Relaxed surfaces of Cd2SnGeN4 (Pmn21)

Miller indices refer to the conventional cell with roughly a = 6.7 Å, b = 6.1 Å, c = 5.5 Å. A slab's termination, or an adsorbate's site, needn't be the most stable one. Unless it was free, the lattice is the bulk crystal's, which may come from another functional.

A (010) slab (8 Cd, 4 Ge, 16 N and 4 Sn atoms), relaxed in r2SCAN+rVV10:
32
Lattice="5.5857 0 0 0 6.5804 0 0 0 24.7235" pbc="T T F"
N 3.327 1.739 7.307
N 3.327 4.841 7.307
Cd 5.475 1.663 7.422
Cd 5.475 4.917 7.422
Ge 2.854 3.29 8.227
Sn 2.841 0 8.309
N 0.998 3.29 8.386
N 0.794 0 8.576
N 3.592 3.29 9.972
N 3.781 0 10.166
Sn 0.049 3.29 10.228
Ge 0.033 0 10.291
N 0.596 1.541 11.211
N 0.596 5.04 11.211
Cd 2.86 1.657 11.333
Cd 2.86 4.924 11.333
Cd 0.067 1.634 13.39
Cd 0.067 4.947 13.39
N 3.388 1.75 13.513
N 3.388 4.831 13.513
Ge 2.826 3.29 14.433
Sn 2.841 0 14.496
N 0.988 3.29 14.557
N 0.799 0 14.751
N 3.587 3.29 16.147
N 3.791 0 16.338
Sn 0.048 3.29 16.415
Ge 0.061 0 16.497
Cd 2.682 1.627 17.302
Cd 2.682 4.953 17.302
N 0.534 1.551 17.417
N 0.534 5.029 17.417

A (110) slab (12 Cd, 6 Ge, 24 N and 6 Sn atoms), relaxed in r2SCAN+rVV10:
48
Lattice="5.5857 0 0 0 9.0176 0 0 0 27.072" pbc="T T F"
N 0.998 1.829 7.17
Cd 5.502 0.001 7.629
Ge 2.707 1.606 7.553
N 3.333 8.928 7.631
N 0.565 5.077 8.101
N 3.61 2.995 8.273
Cd 2.705 5.04 8.354
Sn 0.088 3.172 8.464
Sn 2.811 8.34 9.568
N 0.762 8.526 9.642
Cd 0.051 6.367 9.751
N 3.387 6.41 9.985
N 0.568 2.441 10.432
Cd 2.833 2.66 10.535
N 3.754 0.656 10.817
Ge 0.027 0.704 10.87
Ge 2.833 5.929 11.721
N 0.991 5.998 11.775
Cd 0.067 3.972 11.983
N 3.382 4.165 12.067
N 0.574 0.195 12.601
Cd 2.838 0.22 12.822
N 3.579 7.109 12.942
Sn 0.045 7.246 13.068
Sn 2.838 3.586 14.004
N 0.787 3.723 14.13
Cd 0.045 1.595 14.25
N 3.367 1.62 14.471
N 0.589 6.667 15.005
Cd 2.86 6.86 15.089
N 3.784 4.835 15.297
Ge 0.04 4.903 15.352
Ge 2.82 1.111 16.202
N 0.962 1.158 16.255
Cd 0.04 8.172 16.537
N 3.361 8.391 16.64
N 0.594 4.423 17.087
Cd 2.844 4.465 17.321
N 3.555 2.307 17.43
Sn 0.018 2.492 17.504
Sn 2.88 7.661 18.608
Cd 5.498 5.792 18.718
N 0.817 7.837 18.799
N 3.357 5.755 18.971
Cd 2.709 1.814 19.443
N 0.54 1.904 19.441
Ge 5.499 0.209 19.519
N 3.79 9.003 19.902

A (120) slab (16 Cd, 8 Ge, 32 N and 8 Sn atoms), relaxed in r2SCAN+rVV10:
64
Lattice="5.5857 0 0 0 14.5335 0 0 0 26.5501" pbc="T T F"
N 3.336 3.498 7.354
Cd 5.478 3.783 7.383
N 0.79 5.747 7.679
Sn 2.727 5.369 7.854
N 3.318 0.709 8.682
Cd 5.47 0.714 8.81
Ge 2.824 2.475 8.864
N 0.967 2.611 8.942
N 3.805 6.511 9.112
Ge 0.1 6.542 9.239
N 0.634 8.229 9.479
Cd 2.757 8.403 9.627
N 3.331 12.1 10.12
Cd 5.489 12.172 10.2
Sn 2.826 14.09 10.326
N 3.555 3.323 10.396
N 0.776 14.209 10.547
Sn 0.032 3.395 10.634
N 0.567 5.388 10.739
Cd 2.842 5.393 10.981
Cd 0.081 9.137 11.345
N 3.425 9.37 11.495
Ge 2.86 11.153 11.655
N 1.014 11.154 11.77
N 3.762 0.375 11.995
Ge 0.021 0.408 12.103
N 0.574 2.204 12.265
Cd 2.845 2.376 12.342
Cd 0.076 6.237 12.761
N 3.385 6.204 12.967
Sn 2.852 8.233 13.128
N 3.602 11.846 13.214
N 0.809 8.283 13.336
Sn 0.059 11.896 13.423
N 0.592 13.925 13.583
Cd 2.869 13.891 13.789
Cd 0.052 3.219 14.208
N 3.367 3.391 14.285
Ge 2.814 5.187 14.447
N 0.969 5.22 14.555
N 3.806 8.974 14.781
Ge 0.067 8.976 14.895
N 0.632 10.759 15.055
Cd 2.874 10.991 15.205
Cd 0.049 0.202 15.569
N 3.36 0.207 15.811
Sn 2.825 2.2 15.916
N 3.569 5.919 16.003
N 0.762 2.272 16.154
Sn 0.034 6.039 16.224
N 0.539 8.029 16.43
Cd 2.696 7.957 16.351
Cd 5.55 11.726 16.923
N 3.427 11.9 17.071
Ge 2.892 13.586 17.312
N 1.012 13.618 17.438
N 3.76 2.984 17.608
Ge 0.032 3.121 17.686
Cd 2.677 4.881 17.741
N 0.525 4.886 17.869
Sn 5.52 0.226 18.696
N 3.583 14.382 18.871
Cd 2.685 1.812 19.167
N 0.543 2.097 19.196

A (210) slab (16 Cd, 8 Ge, 32 N and 8 Sn atoms), relaxed in r2SCAN+rVV10:
64
Lattice="5.5857 0 0 0 13.9772 0 0 0 24.3616" pbc="T T F"
N 0.549 12.688 7.168
N 0.989 9.348 7.342
N 0.614 5.607 7.412
Cd 2.674 12.759 7.423
N 0.77 2.529 7.469
Cd 2.722 5.82 7.47
Sn 2.721 2.379 7.719
Ge 2.693 9.311 7.748
N 3.603 10.83 8.039
N 3.8 4.018 8.144
Sn 0.08 11.009 8.135
Cd 0.04 0.54 8.159
Ge 0.094 4.097 8.211
Cd 0.051 7.522 8.17
N 3.402 7.754 8.368
N 3.392 0.613 8.497
N 0.557 4.051 10.089
N 0.572 10.957 10.223
Ge 2.805 0.677 10.314
N 0.966 0.751 10.285
Cd 2.818 4.19 10.293
Cd 2.826 11.193 10.274
Sn 2.816 7.744 10.407
N 0.771 7.926 10.383
N 3.552 2.206 11.055
Sn 0.029 2.349 11.126
Cd 0.06 5.934 11.13
Ge 0.037 9.439 11.153
N 3.765 9.385 11.162
Cd 0.051 12.904 11.164
N 3.371 13.121 11.209
N 3.382 6.018 11.393
N 0.589 9.508 12.969
N 0.579 2.405 13.153
Cd 2.844 2.622 13.198
N 0.972 6.141 13.2
Ge 2.83 6.087 13.209
Cd 2.853 9.593 13.231
Sn 2.821 13.177 13.235
N 0.76 13.32 13.307
Ge 0.012 0.872 14.047
N 3.564 7.6 13.979
Sn 0.023 7.782 13.955
N 3.759 0.798 14.077
Cd 0.033 4.333 14.088
N 3.365 4.569 14.138
Cd 0.025 11.336 14.068
N 3.35 11.475 14.273
N 0.599 0.936 15.865
N 0.609 7.772 15.993
Cd 2.833 1.009 16.203
Sn 2.872 4.517 16.227
Cd 2.843 8.005 16.192
Ge 2.886 11.429 16.151
N 1.007 11.508 16.218
N 0.81 4.696 16.322
Ge 5.486 6.215 16.613
Sn 5.514 13.148 16.642
Cd 5.467 2.767 16.938
Cd 5.514 9.706 16.891
N 3.407 9.919 16.949
N 3.563 12.997 16.892
N 3.782 6.179 17.02
N 3.342 2.838 17.194
